Relaxed point defects in SnC2N2S2 (P-1)

Each is one defect in a periodic cell, named by the atoms that it adds and removes. Nearby atoms may have rearranged, and its site needn't be the most stable one. Unless it was free, the lattice is the bulk crystal's, which may come from another functional.

One interstitial S atom (C16N16S17Sn8, charge -3, atomic moments summing to 0.5 μB), loosely relaxed in r2SCAN+rVV10:
57
Lattice="-9.3029 -5.6358 -0.0046 -3.2714 -3.7243 -9.9892 0.6817 -11.3374 -0.0392" pbc="T T T"
S -8.537 -16.014 -9.254
S -4.646 -10.458 -9.243
C -4.215 -12.008 -9.093
N -3.918 -13.153 -8.985
S -9.122 -10.364 -9.022
S -4.862 -4.822 -9.004
C -8.314 -17.526 -8.782
C -8.75 -11.888 -8.656
C -4.378 -6.324 -8.695
N -4.084 -7.454 -8.499
N -8.529 -13.019 -8.387
N -8.878 -7.321 -8.408
Sn -2.298 -14.248 -7.731
Sn -2.639 -9.05 -7.743
Sn -7.418 -8.69 -7.468
Sn -7.006 -14.355 -7.324
S -3.027 -11.94 -6.462
S -6.451 -11.529 -6.329
S -9.833 -16.284 -6.075
S -10.975 -12.066 -6.145
S -6.76 -6.136 -6.067
N -4.222 -3.764 -6.061
N -3.997 -8.902 -5.974
N -8.915 -8.908 -5.939
N -8.176 -14.298 -5.621
C -1.805 -11.549 -5.297
C -9.115 -14.955 -5.1
C -4.209 -14.998 -5.131
C -7.299 -11.641 -4.967
C -4.72 -8.9 -5.043
C -2.756 -6.333 -4.968
C -9.53 -9.012 -4.931
C -7.825 -6.183 -4.852
N -3.535 -6.242 -4.082
N -1.917 -11.837 -4.013
N -8.605 -6.18 -3.971
N -7.862 -11.704 -3.936
S -5.146 -14.858 -3.836
S -5.752 -8.931 -3.807
S -1.093 -3.526 -3.593
S -9.848 -14.692 -3.52
Sn -3.918 -11.975 -3.301
Sn -0.316 -11.644 -2.49
Sn -5.095 -6.355 -2.548
Sn -9.365 -12.04 -2.405
N -3.02 -13.346 -1.767
N -3.635 -7.71 -1.541
C -3.579 -3.141 -1.407
N -7.845 -13.212 -1.283
C -3.426 -8.859 -1.345
N -8.1 -7.604 -1.346
C -7.52 -14.348 -1.16
C -7.941 -8.759 -1.177
S -7.09 -15.878 -0.997
S -3.113 -10.398 -1.026
S -3.318 -4.666 -0.963
S -7.642 -10.348 -0.929

One interstitial Sn atom (C16N16S16Sn9, charge +2), loosely relaxed in r2SCAN+rVV10:
57
Lattice="-9.3029 -5.6358 -0.0046 -3.2714 -3.7243 -9.9892 0.6817 -11.3374 -0.0392" pbc="T T T"
S -8.077 -16.016 -9.305
Sn -10.89 -16.042 -9.113
S -4.836 -4.678 -9.109
S -9.049 -10.441 -8.967
S -4.492 -10.376 -9.021
C -8.049 -17.583 -8.875
C -8.495 -11.943 -8.741
C -4.105 -11.905 -8.661
C -4.347 -6.135 -8.668
N -8.137 -13.059 -8.579
N -8.758 -7.385 -8.527
N -3.776 -13.012 -8.402
N -4.029 -7.231 -8.34
Sn -2.878 -3.092 -7.603
Sn -7.254 -8.753 -7.51
Sn -6.694 -14.275 -7.359
Sn -2.51 -8.194 -7.202
S -10.483 -17.604 -6.322
S -6.269 -11.62 -6.168
S -6.677 -6.069 -6.231
N -8.429 -14.545 -6.055
S -1.805 -5.932 -6.079
N -3.476 -14.63 -5.909
N -8.759 -8.94 -5.945
N -3.938 -8.696 -5.771
C -2.362 -11.804 -5.225
C -9.084 -14.616 -5.076
C -4.24 -14.639 -5.008
C -7.328 -11.808 -4.97
C -9.385 -9.013 -4.949
C -7.607 -6.223 -4.926
C -2.916 -5.99 -4.884
C -4.672 -8.805 -4.849
N -3.19 -11.676 -4.399
N -8.072 -11.944 -4.066
N -3.684 -6.019 -4.001
N -8.241 -6.34 -3.935
S -10.069 -14.751 -3.801
S -5.327 -14.672 -3.825
S -10.326 -9.138 -3.642
S -5.709 -8.981 -3.649
Sn -4.512 -11.929 -2.681
Sn -9.628 -12.14 -2.575
Sn -9.888 -6.5 -2.505
Sn -5.052 -6.233 -2.238
N -2.939 -13.346 -1.925
N -3.496 -7.649 -1.535
C -3.457 -3.115 -1.504
C -3.193 -8.784 -1.405
C -7.823 -14.554 -1.281
N -8.086 -13.382 -1.34
S -7.557 -10.426 -1.184
S -2.689 -10.302 -1.199
N -8.472 -7.779 -1.222
S -7.396 -16.067 -1.059
C -8.122 -8.899 -1.118
S -3.126 -4.609 -0.982

One interstitial Sn atom (C16N16S16Sn9, charge +1, atomic moments summing to 0.6 μB), loosely relaxed in r2SCAN+rVV10:
57
Lattice="-9.3029 -5.6358 -0.0046 -3.2714 -3.7243 -9.9892 0.6817 -11.3374 -0.0392" pbc="T T T"
S -8.246 -15.985 -9.185
S -4.616 -10.48 -9.153
S -4.788 -4.888 -9.045
S -9.026 -10.413 -8.931
C -8.083 -17.559 -8.814
Sn -11.055 -16.21 -8.788
C -4.299 -12.02 -8.783
C -8.513 -11.928 -8.694
C -4.117 -6.297 -8.642
N -4.04 -13.135 -8.471
N -8.171 -13.049 -8.536
N -8.692 -7.367 -8.506
N -3.646 -7.338 -8.343
Sn -2.318 -14.453 -7.724
Sn -7.19 -8.749 -7.49
Sn -6.666 -14.318 -7.403
Sn -2.215 -8.263 -6.949
S -10.543 -17.63 -6.264
S -6.252 -11.657 -6.2
S -6.632 -6.035 -6.218
S -1.886 -5.484 -6.161
N -8.292 -14.62 -5.951
N -3.587 -14.566 -5.951
N -8.677 -8.861 -5.892
N -3.98 -8.881 -5.898
C -2.415 -11.807 -5.161
C -9.022 -14.67 -5.026
C -4.31 -14.584 -5.018
C -7.366 -11.769 -5.042
C -2.925 -5.767 -4.955
C -9.332 -8.91 -4.914
C -4.675 -8.89 -4.938
C -7.578 -6.16 -4.921
N -3.239 -11.697 -4.33
N -8.151 -11.845 -4.169
N -3.645 -6.023 -4.06
N -8.231 -6.245 -3.94
S -5.349 -14.629 -3.791
S -0.814 -9.121 -3.842
S -5.694 -8.961 -3.699
S -10.297 -9.01 -3.625
Sn -9.619 -12.069 -2.585
Sn -4.608 -11.938 -2.608
Sn -9.768 -6.422 -2.406
Sn -5.025 -6.26 -2.359
N -3.027 -13.327 -1.831
N -8.072 -13.407 -1.641
N -3.489 -7.68 -1.595
C -7.783 -14.539 -1.431
C -3.211 -8.816 -1.429
C -3.501 -3.102 -1.447
N -8.331 -7.781 -1.271
S -2.749 -10.344 -1.193
S -7.624 -10.488 -1.086
C -8.064 -8.926 -1.15
S -7.309 -16.018 -1.023
S -3.126 -4.601 -0.979

N in place of one S atom (C16N17S15Sn8, charge -1), loosely relaxed in r2SCAN+rVV10:
56
Lattice="-9.3029 -5.6358 -0.0046 -3.2714 -3.7243 -9.9892 0.6817 -11.3374 -0.0392" pbc="T T T"
S -4.302 -10.358 -9.056
S -8.724 -16.019 -9.016
S -9.083 -10.365 -9.008
S -4.642 -4.676 -9.018
C -4.251 -6.22 -8.766
C -8.307 -17.552 -8.746
C -8.642 -11.89 -8.726
C -3.887 -11.885 -8.748
N -4.017 -7.367 -8.596
N -8.374 -13.025 -8.532
N -3.637 -13.021 -8.534
N -8.745 -7.356 -8.519
Sn -7.198 -8.691 -7.617
Sn -2.797 -3.067 -7.582
Sn -6.894 -14.374 -7.526
Sn -2.543 -8.703 -7.537
S -10.803 -17.29 -6.399
S -1.923 -5.977 -6.368
S -6.305 -11.703 -6.236
S -6.62 -6.062 -6.226
N -3.557 -14.563 -5.997
N -4.035 -8.833 -5.997
N -8.387 -14.537 -5.942
N -8.608 -8.9 -5.947
C -2.432 -11.774 -5.08
C -9.386 -8.885 -5.061
C -4.254 -14.626 -5.048
C -9.139 -14.53 -5.032
C -7.343 -11.757 -5.003
C -4.614 -8.977 -4.968
C -7.66 -6.134 -4.993
C -2.778 -6.034 -4.992
N -8.086 -11.784 -4.088
N -3.058 -11.84 -4.083
N -8.4 -6.164 -4.077
N -3.325 -6.048 -3.949
S -1.187 -3.249 -3.879
S -5.26 -14.729 -3.799
S -0.908 -8.912 -3.83
S -5.462 -9.174 -3.633
Sn -9.261 -17.696 -2.525
Sn -9.53 -11.918 -2.423
Sn -4.349 -12.256 -2.317
Sn -4.713 -6.08 -2.174
N -2.768 -13.524 -1.634
N -8.082 -13.343 -1.52
N -8.483 -7.704 -1.475
N -3.283 -7.662 -1.424
C -3.526 -3.401 -1.397
C -7.8 -14.475 -1.324
C -8.136 -8.819 -1.296
C -3.085 -8.811 -1.226
N -3.523 -4.608 -1.172
S -7.348 -15.996 -1.051
S -7.611 -10.32 -1.029
S -2.683 -10.345 -0.904

N in place of one C atom (C15N17S16Sn8, charge +1), loosely relaxed in r2SCAN+rVV10:
56
Lattice="-9.3029 -5.6358 -0.0046 -3.2714 -3.7243 -9.9892 0.6817 -11.3374 -0.0392" pbc="T T T"
S -8.711 -16.032 -9.093
S -4.253 -10.373 -9.037
S -9.079 -10.339 -9.022
S -4.605 -4.714 -9.026
C -8.279 -17.556 -8.782
C -8.667 -11.873 -8.722
C -3.847 -11.908 -8.739
C -4.172 -6.242 -8.734
N -8.425 -13.011 -8.513
N -3.602 -13.043 -8.522
N -8.69 -7.351 -8.536
N -3.911 -7.377 -8.53
Sn -6.925 -14.408 -7.601
Sn -2.395 -8.748 -7.63
Sn -7.293 -8.757 -7.511
Sn -2.802 -3.079 -7.523
S -10.759 -17.357 -6.257
S -11.105 -11.706 -6.251
S -6.29 -11.708 -6.311
S -6.62 -6.014 -6.265
N -8.372 -14.563 -5.968
N -3.867 -8.924 -5.954
N -3.589 -14.566 -5.948
N -8.767 -8.86 -5.923
C -9.054 -14.597 -5.007
C -4.226 -14.59 -4.956
C -7.287 -11.791 -5.049
C -2.512 -11.734 -5.048
C -4.58 -8.996 -5.026
C -9.454 -8.908 -4.964
C -7.631 -6.068 -5.015
C -2.861 -6.144 -5.042
N -7.948 -11.825 -4.071
N -3.264 -11.72 -4.136
N -3.612 -6.183 -4.131
N -8.313 -6.098 -4.051
S -5.619 -9.111 -3.779
S -10.045 -14.671 -3.734
S -1.142 -3.354 -3.693
S -5.151 -14.653 -3.632
Sn -4.84 -11.695 -2.664
Sn -5.146 -6.372 -2.613
Sn -9.071 -17.587 -2.465
Sn -9.434 -12.014 -2.479
N -7.918 -13.333 -1.518
N -8.242 -7.658 -1.524
N -3.576 -7.612 -1.537
C -7.671 -14.468 -1.294
N -2.979 -13.441 -1.345
C -7.994 -8.794 -1.306
C -3.321 -8.753 -1.349
N -3.472 -3.224 -1.176
S -2.919 -10.295 -1.083
S -7.257 -15.994 -0.971
S -7.589 -10.326 -0.992
S -3.183 -4.746 -1.005

N in place of one Sn atom (C16N17S16Sn7, charge +1), loosely relaxed in r2SCAN+rVV10:
56
Lattice="-9.3029 -5.6358 -0.0046 -3.2714 -3.7243 -9.9892 0.6817 -11.3374 -0.0392" pbc="T T T"
S -3.932 -10.598 -9.095
S -9.115 -10.395 -9.128
S -4.639 -4.822 -9.128
S -8.805 -16.01 -9.037
C -8.322 -17.547 -8.836
C -4.31 -6.331 -8.783
C -8.718 -11.913 -8.749
N -8.7 -7.342 -8.686
N -8.51 -13.043 -8.462
N -4.139 -7.494 -8.543
C -3.679 -11.987 -8.375
N -3.609 -12.951 -7.667
Sn -7.292 -8.768 -7.696
Sn -6.967 -14.45 -7.634
Sn -2.766 -8.735 -7.465
N -2.912 -13.923 -7.152
S -6.315 -11.661 -6.388
S -6.658 -6.025 -6.389
S -10.833 -16.694 -6.345
S -10.957 -12.246 -6.263
N -3.505 -14.421 -6.085
N -8.745 -8.887 -6.094
N -8.273 -14.572 -5.898
N -4.187 -8.93 -5.926
C -4.275 -14.472 -5.17
C -7.237 -11.728 -5.076
C -2.548 -11.392 -5.124
C -9.393 -8.975 -5.112
C -2.766 -6.395 -5.085
C -7.569 -6.12 -5.061
C -8.918 -14.613 -4.912
C -4.816 -8.929 -4.925
N -3.269 -11.686 -4.237
N -3.531 -6.17 -4.222
N -7.855 -11.768 -4.07
N -8.177 -6.168 -4.048
S -5.25 -14.678 -3.944
S -10.314 -9.114 -3.795
S -9.866 -14.698 -3.611
S -5.74 -8.968 -3.62
Sn -9.271 -12.009 -2.462
Sn -4.642 -11.851 -2.452
Sn -9.696 -6.351 -2.476
Sn -4.923 -6.259 -2.423
N -3.166 -13.343 -1.704
N -7.704 -13.342 -1.569
N -3.418 -7.657 -1.558
N -8.22 -7.721 -1.503
C -3.173 -8.794 -1.354
C -3.545 -3.125 -1.443
C -7.572 -14.493 -1.313
C -8.013 -8.841 -1.196
S -2.747 -10.325 -1.051
S -3.046 -4.632 -1.137
S -7.335 -16.033 -0.906
S -7.629 -10.357 -0.781

N in place of one Sn atom (C16N17S16Sn7, charge -1), loosely relaxed in r2SCAN+rVV10:
56
Lattice="-9.3029 -5.6358 -0.0046 -3.2714 -3.7243 -9.9892 0.6817 -11.3374 -0.0392" pbc="T T T"
S -4.749 -4.86 -9.302
S -4.104 -10.574 -9.084
S -8.759 -16.044 -9.009
S -9.102 -10.368 -8.977
C -4.316 -6.334 -8.88
C -8.286 -17.568 -8.759
C -8.671 -11.893 -8.706
N -8.661 -7.357 -8.556
N -4.037 -7.445 -8.555
N -8.42 -13.034 -8.516
C -3.689 -11.995 -8.427
N -3.481 -13.002 -7.861
Sn -6.951 -14.45 -7.619
Sn -7.242 -8.76 -7.571
Sn -2.462 -8.677 -7.642
N -2.915 -14.035 -7.251
S -11.12 -11.702 -6.287
S -6.27 -11.682 -6.313
S -6.596 -6.038 -6.307
N -3.635 -14.319 -6.182
S -10.598 -17.052 -6.137
N -8.708 -8.862 -5.956
N -3.886 -8.93 -5.999
N -8.328 -14.513 -5.919
C -4.281 -14.523 -5.22
C -7.293 -11.721 -5.069
C -4.592 -8.945 -5.056
C -9.037 -14.516 -4.977
C -2.363 -11.676 -4.982
C -9.431 -8.898 -5.026
C -2.792 -6.156 -5.019
C -7.574 -6.097 -5.029
N -3.125 -11.879 -4.093
N -8.011 -11.731 -4.133
N -3.488 -6.205 -4.062
N -8.256 -6.121 -4.068
S -5.199 -14.695 -3.915
S -5.61 -9 -3.807
S -1.134 -3.328 -3.763
S -10.054 -14.552 -3.725
Sn -4.654 -12.107 -2.602
Sn -9.088 -17.625 -2.497
Sn -9.404 -11.954 -2.461
Sn -4.981 -6.373 -2.493
N -3.216 -13.455 -1.558
N -7.837 -13.291 -1.603
N -3.525 -7.741 -1.497
N -8.262 -7.647 -1.543
C -7.64 -14.432 -1.349
C -3.248 -8.871 -1.278
C -7.994 -8.778 -1.325
C -3.605 -3.238 -1.293
S -7.321 -15.961 -0.973
S -2.822 -10.39 -0.967
S -7.556 -10.299 -1.024
S -3.149 -4.753 -0.977

N in place of one Sn atom (C16N17S16Sn7, charge -3), loosely relaxed in r2SCAN+rVV10:
56
Lattice="-9.3029 -5.6358 -0.0046 -3.2714 -3.7243 -9.9892 0.6817 -11.3374 -0.0392" pbc="T T T"
S -4.407 -4.804 -9.164
S -8.743 -15.937 -9.07
S -4.619 -10.65 -9.001
S -9.133 -10.226 -9.034
C -8.413 -11.673 -8.878
C -8.264 -17.426 -8.753
N -7.916 -12.737 -8.774
C -4.342 -6.345 -8.745
C -4.45 -12.325 -8.467
N -8.605 -7.2 -8.477
N -3.281 -12.867 -8.444
N -4.32 -7.49 -8.41
N -2.288 -13.454 -8.346
Sn -6.024 -13.891 -7.777
Sn -2.851 -9.108 -7.792
Sn -7.248 -8.695 -7.587
S -11.025 -11.901 -6.317
N -4.245 -14.324 -6.092
S -6.364 -11.579 -6.091
S -1.482 -11.459 -6.089
N -8.772 -8.841 -5.96
S -6.374 -6.253 -6.025
N -4.032 -9.056 -5.897
N -8.065 -14.504 -5.709
C -2.707 -6.189 -5.072
C -4.601 -14.508 -4.982
C -9.516 -8.883 -5.048
C -7.579 -6.164 -4.98
C -8.89 -14.531 -4.875
C -7.415 -11.716 -4.876
C -2.533 -11.709 -4.923
C -4.672 -9.057 -4.91
N -8.457 -6.098 -4.194
N -3.414 -6.095 -4.119
N -3.283 -11.899 -4.023
N -8.134 -11.749 -3.942
S -1.244 -3.316 -3.806
S -10.044 -14.603 -3.709
S -5.607 -9.077 -3.593
S -5.199 -14.767 -3.495
Sn -9.151 -17.648 -2.574
Sn -4.881 -6.31 -2.576
Sn -9.617 -12.147 -2.359
Sn -4.688 -12.064 -2.403
N -8.257 -7.665 -1.686
N -3.351 -7.699 -1.624
N -8.034 -13.366 -1.383
N -3.105 -13.357 -1.443
C -8.065 -8.787 -1.361
C -3.125 -8.839 -1.4
C -7.718 -14.507 -1.32
S -7.236 -16.03 -1.191
C -3.535 -3.162 -1.226
S -2.744 -10.372 -1.09
S -3.121 -4.695 -0.962
S -7.716 -10.291 -0.915

N in place of one Sn atom (C16N17S16Sn7, charge -2, atomic moments summing to 0.6 μB), loosely relaxed in r2SCAN+rVV10:
56
Lattice="-9.3029 -5.6358 -0.0046 -3.2714 -3.7243 -9.9892 0.6817 -11.3374 -0.0392" pbc="T T T"
S -9.123 -10.26 -9.078
S -4.497 -4.826 -9.138
S -8.693 -15.919 -9.041
S -4.645 -10.647 -8.867
C -8.299 -17.444 -8.754
C -8.511 -11.746 -8.848
N -8.108 -12.843 -8.678
C -4.326 -6.362 -8.743
C -4.435 -12.287 -8.486
N -8.711 -7.241 -8.497
N -3.278 -12.849 -8.401
N -4.237 -7.509 -8.428
N -2.336 -13.504 -8.242
Sn -6.287 -14.053 -7.683
Sn -2.716 -8.982 -7.736
Sn -7.316 -8.692 -7.621
S -10.997 -11.947 -6.331
S -6.385 -11.529 -6.202
N -4.416 -14.273 -6.075
S -1.45 -11.481 -6.115
S -6.422 -6.202 -6.099
N -8.787 -8.863 -5.974
N -3.963 -9.029 -5.912
N -7.932 -14.463 -5.841
C -2.712 -6.22 -5.1
C -8.751 -14.514 -4.999
C -9.515 -8.909 -5.049
C -7.581 -6.159 -4.988
C -4.723 -14.462 -4.949
C -7.339 -11.71 -4.922
C -2.491 -11.71 -4.929
C -4.619 -9.042 -4.934
N -8.431 -6.098 -4.17
N -3.431 -6.109 -4.163
N -3.225 -11.888 -4.014
N -7.992 -11.793 -3.943
S -9.895 -14.607 -3.835
S -1.223 -3.355 -3.791
S -5.571 -9.077 -3.633
S -5.238 -14.724 -3.429
Sn -9.16 -17.666 -2.565
Sn -4.883 -6.294 -2.579
Sn -9.556 -12.099 -2.452
Sn -4.619 -12.028 -2.366
N -8.264 -7.679 -1.668
N -3.343 -7.656 -1.616
N -3.068 -13.341 -1.43
C -8.077 -8.805 -1.357
C -3.093 -8.789 -1.385
C -7.781 -14.502 -1.258
N -8.101 -13.362 -1.326
C -3.515 -3.15 -1.228
S -7.295 -16.023 -1.105
S -2.675 -10.31 -1.062
S -3.126 -4.696 -0.989
S -7.736 -10.32 -0.934

S in place of one N atom (C16N15S17Sn8, charge +1), loosely relaxed in r2SCAN+rVV10:
56
Lattice="-9.3029 -5.6358 -0.0046 -3.2714 -3.7243 -9.9892 0.6817 -11.3374 -0.0392" pbc="T T T"
S -8.748 -15.973 -9.061
S -4.255 -10.414 -9.072
S -4.706 -4.744 -9.087
S -9.09 -10.345 -9.026
C -8.322 -17.531 -8.847
C -3.865 -11.95 -8.761
C -4.262 -6.263 -8.765
C -8.644 -11.863 -8.714
N -8.752 -7.321 -8.585
N -3.64 -13.091 -8.541
N -8.367 -12.993 -8.5
N -3.986 -7.388 -8.541
Sn -7.265 -8.721 -7.556
Sn -2.867 -3.256 -7.641
Sn -6.808 -14.232 -7.473
Sn -2.473 -8.682 -7.546
S -10.53 -17.412 -6.656
S -6.247 -11.656 -6.281
S -6.674 -6.02 -6.318
S -1.85 -6.034 -6.314
N -3.554 -14.603 -5.993
N -8.346 -14.496 -5.953
N -8.771 -8.856 -5.991
N -3.946 -8.876 -5.956
C -2.117 -11.765 -5.38
C -7.67 -6.089 -5.059
C -4.263 -14.648 -5.046
C -9.018 -14.533 -4.984
C -7.232 -11.734 -5.006
C -9.406 -8.93 -4.998
C -4.664 -8.889 -5.017
C -2.836 -6.113 -5.038
S -2.919 -11.708 -4.074
N -3.51 -6.161 -4.073
N -8.369 -6.12 -4.108
N -7.91 -11.757 -4.043
S -5.282 -14.732 -3.808
S -5.696 -8.93 -3.784
S -9.999 -14.607 -3.709
S -10.333 -9.042 -3.689
Sn -9.397 -11.985 -2.456
Sn -5.017 -6.294 -2.489
Sn -9.736 -6.329 -2.444
Sn -5.085 -11.998 -1.806
N -7.764 -13.294 -1.524
N -3.536 -7.715 -1.523
N -8.161 -7.637 -1.512
C -7.6 -14.451 -1.302
N -3.421 -13.396 -1.345
C -3.324 -8.852 -1.291
C -7.958 -8.77 -1.246
C -3.716 -3.173 -1.207
S -7.26 -15.991 -0.994
S -2.94 -10.395 -0.971
S -3.147 -4.667 -1.024
S -7.655 -10.307 -0.854

S in place of one C atom (C15N16S17Sn8, charge +2), loosely relaxed in r2SCAN+rVV10:
56
Lattice="-9.3029 -5.6358 -0.0046 -3.2714 -3.7243 -9.9892 0.6817 -11.3374 -0.0392" pbc="T T T"
S -8.699 -16.082 -9.27
S -4.316 -10.356 -9.036
S -9.023 -10.258 -9.011
S -4.694 -4.674 -9.001
C -8.213 -17.578 -8.874
C -8.724 -11.828 -8.782
C -4.027 -11.896 -8.667
C -4.178 -6.201 -8.688
N -8.564 -12.993 -8.635
N -8.604 -7.342 -8.534
N -3.865 -7.314 -8.494
N -3.917 -13.046 -8.412
Sn -2.276 -8.841 -7.842
Sn -7.174 -14.389 -7.628
Sn -7.165 -8.727 -7.476
Sn -2.748 -14.536 -7.393
S -10.542 -18.376 -6.713
S -2.01 -5.251 -6.489
S -6.393 -11.723 -6.337
S -6.722 -5.985 -6.277
N -8.776 -14.61 -6.143
N -4.055 -14.592 -5.86
N -3.402 -8.976 -5.945
N -8.591 -8.896 -5.842
C -2.923 -5.651 -5.181
C -4.25 -8.952 -5.12
C -9.206 -14.64 -5.035
C -7.318 -11.795 -5.022
S -2 -11.741 -4.959
C -9.243 -8.935 -4.86
C -7.594 -6.096 -4.935
C -4.653 -14.627 -4.834
N -3.292 -12.063 -4.346
N -3.504 -5.973 -4.213
N -7.942 -11.844 -4.019
S -5.402 -8.971 -4.001
N -8.182 -6.164 -3.91
S -9.905 -14.728 -3.589
S -10.23 -9.002 -3.588
S -5.533 -14.665 -3.511
Sn -9.451 -11.961 -2.457
Sn -4.913 -6.283 -2.456
Sn -4.597 -11.91 -2.432
Sn -9.641 -6.3 -2.324
N -3.05 -13.315 -1.675
N -3.402 -7.643 -1.611
C -3.157 -8.777 -1.384
C -3.511 -3.116 -1.4
N -7.996 -13.333 -1.346
N -8.182 -7.643 -1.291
C -7.961 -8.801 -1.188
S -2.748 -10.31 -1.081
S -3.121 -4.643 -1.052
C -7.779 -14.452 -1.041
S -7.593 -10.363 -1.01
S -7.378 -15.969 -0.622

S in place of one C atom (C15N16S17Sn8, charge +1, atomic moments summing to 0.7 μB), loosely relaxed in r2SCAN+rVV10:
56
Lattice="-9.3029 -5.6358 -0.0046 -3.2714 -3.7243 -9.9892 0.6817 -11.3374 -0.0392" pbc="T T T"
S -8.695 -16.055 -9.188
S -9.063 -10.31 -9.026
S -4.281 -10.345 -9.019
S -4.655 -4.65 -8.971
C -8.297 -17.566 -8.783
C -8.698 -11.864 -8.778
C -3.877 -11.87 -8.684
C -4.195 -6.184 -8.738
N -8.489 -13.017 -8.609
N -3.915 -7.321 -8.589
N -3.649 -13.007 -8.452
N -8.763 -7.351 -8.442
Sn -2.43 -8.7 -7.682
Sn -7.047 -14.399 -7.598
Sn -7.26 -8.729 -7.481
Sn -2.934 -3.101 -7.5
S -10.473 -17.888 -6.405
S -11.164 -11.443 -6.401
S -6.425 -11.671 -6.347
S -6.697 -6.014 -6.211
N -8.616 -14.587 -6.073
N -3.797 -8.831 -5.986
N -3.603 -14.635 -5.921
N -8.717 -8.921 -5.855
C -7.372 -11.771 -5.052
C -4.516 -8.922 -5.054
C -2.812 -5.982 -5.097
C -9.186 -14.628 -5.038
C -4.344 -14.639 -5.001
C -9.377 -8.952 -4.878
C -7.659 -6.085 -4.924
S -1.992 -11.906 -4.588
N -3.48 -11.886 -4.452
N -8.017 -11.835 -4.065
N -3.459 -6.097 -4.119
N -8.322 -6.118 -3.948
S -5.384 -14.667 -3.781
S -5.53 -9.039 -3.809
S -0.754 -9.07 -3.68
S -10.345 -9.013 -3.59
Sn -4.675 -11.948 -2.575
Sn -9.476 -11.928 -2.454
Sn -4.94 -6.286 -2.486
Sn -9.649 -6.241 -2.229
N -3.07 -13.311 -1.736
N -8.004 -13.316 -1.455
N -3.449 -7.649 -1.541
C -3.217 -8.794 -1.353
N -8.169 -7.651 -1.36
C -3.556 -3.103 -1.401
C -7.703 -14.431 -1.218
C -7.968 -8.808 -1.222
S -2.822 -10.336 -1.091
S -7.622 -10.369 -1
S -3.204 -4.627 -0.992
S -7.206 -15.934 -0.872

C in place of one N atom (C17N15S16Sn8, charge -1), loosely relaxed in r2SCAN+rVV10:
56
Lattice="-9.3029 -5.6358 -0.0046 -3.2714 -3.7243 -9.9892 0.6817 -11.3374 -0.0392" pbc="T T T"
S -8.642 -16.002 -9.067
S -4.337 -10.382 -9.048
S -9.036 -10.344 -9.012
S -4.68 -4.747 -8.96
C -3.945 -11.927 -8.805
C -8.251 -17.523 -8.716
C -8.61 -11.862 -8.671
C -4.251 -6.279 -8.721
N -3.705 -13.072 -8.63
N -3.989 -7.424 -8.563
N -8.353 -12.991 -8.435
N -8.698 -7.32 -8.437
Sn -2.101 -14.342 -7.713
Sn -2.432 -8.778 -7.651
Sn -6.915 -14.398 -7.457
Sn -7.271 -8.702 -7.447
S -10.89 -17.279 -6.667
S -11.115 -11.693 -6.326
S -6.207 -11.736 -6.175
N -3.514 -14.571 -6.048
N -3.865 -8.914 -6.001
S -6.743 -6.076 -5.973
N -8.422 -14.502 -5.889
N -8.807 -8.933 -5.902
C -2.164 -11.79 -5.162
C -4.148 -14.628 -5.056
C -2.808 -6.134 -5.061
C -4.537 -8.965 -5.033
C -8.059 -6.086 -5.042
C -9.127 -14.509 -4.941
C -7.252 -11.759 -4.946
C -9.5 -8.972 -4.947
N -8.343 -17.415 -4.406
N -3.507 -6.177 -4.11
C -2.492 -11.885 -3.955
N -7.987 -11.751 -4.026
S -5.515 -9.062 -3.759
S -5.082 -14.714 -3.745
S -0.82 -8.899 -3.675
S -1.189 -3.431 -3.678
Sn -4.272 -11.992 -2.674
Sn -0.422 -11.987 -2.677
Sn -5.016 -6.353 -2.549
Sn -9.366 -11.87 -2.294
N -8.29 -7.614 -1.611
N -3.506 -7.688 -1.539
N -2.974 -13.381 -1.431
N -7.878 -13.245 -1.414
C -7.997 -8.724 -1.352
C -7.653 -14.403 -1.266
C -3.238 -8.806 -1.262
C -3.513 -3.203 -1.202
S -7.329 -15.96 -1.08
S -7.52 -10.251 -1
S -2.811 -10.308 -0.86
S -3.228 -4.765 -0.935

C in place of one S atom (C17N16S15Sn8, charge -2), loosely relaxed in r2SCAN+rVV10:
56
Lattice="-9.3029 -5.6358 -0.0046 -3.2714 -3.7243 -9.9892 0.6817 -11.3374 -0.0392" pbc="T T T"
S -9.278 -10.417 -9.142
S -4.191 -10.388 -9.073
S -8.801 -15.873 -8.978
S -4.582 -4.688 -8.983
C -8.446 -17.437 -8.783
C -4.201 -6.233 -8.757
C -8.713 -11.865 -8.7
C -3.814 -11.913 -8.722
Sn -7.123 -8.658 -8.636
N -3.975 -7.387 -8.61
N -8.908 -7.252 -8.609
N -3.586 -13.047 -8.475
N -8.366 -12.947 -8.387
Sn -6.862 -14.411 -7.482
Sn -2.528 -8.686 -7.452
Sn -2.714 -3.067 -7.496
S -10.767 -17.315 -6.343
S -1.958 -5.987 -6.306
S -6.685 -5.872 -6.322
S -6.136 -11.892 -6.096
N -8.674 -8.993 -6.04
N -4.055 -8.836 -5.982
N -8.324 -14.562 -5.865
N -3.523 -14.558 -5.94
C -2.433 -11.769 -5.051
C -9.395 -8.938 -5.115
C -7.684 -6.09 -5.08
C -4.212 -14.645 -4.985
C -9.121 -14.521 -4.995
C -7.266 -11.819 -4.965
C -4.643 -9.008 -4.964
C -2.775 -6.021 -4.906
N -8.087 -11.757 -4.115
N -3.09 -11.812 -4.074
N -8.391 -6.229 -4.144
S -1.17 -3.273 -3.863
S -0.939 -8.86 -3.841
N -3.292 -6.005 -3.849
S -5.203 -14.766 -3.728
S -5.474 -9.237 -3.627
Sn -9.297 -17.823 -2.689
Sn -9.481 -11.907 -2.43
Sn -4.313 -12.245 -2.284
Sn -4.802 -6.047 -2.144
N -2.687 -13.537 -1.691
N -8 -13.317 -1.557
N -8.487 -7.703 -1.509
C -7.75 -14.457 -1.347
C -8.119 -8.806 -1.307
N -3.415 -7.702 -1.32
C -3.57 -3.357 -1.267
C -3.131 -8.838 -1.169
S -7.355 -15.985 -1.061
S -7.576 -10.294 -1.012
S -2.648 -10.363 -0.916
C -3.745 -4.589 -0.865
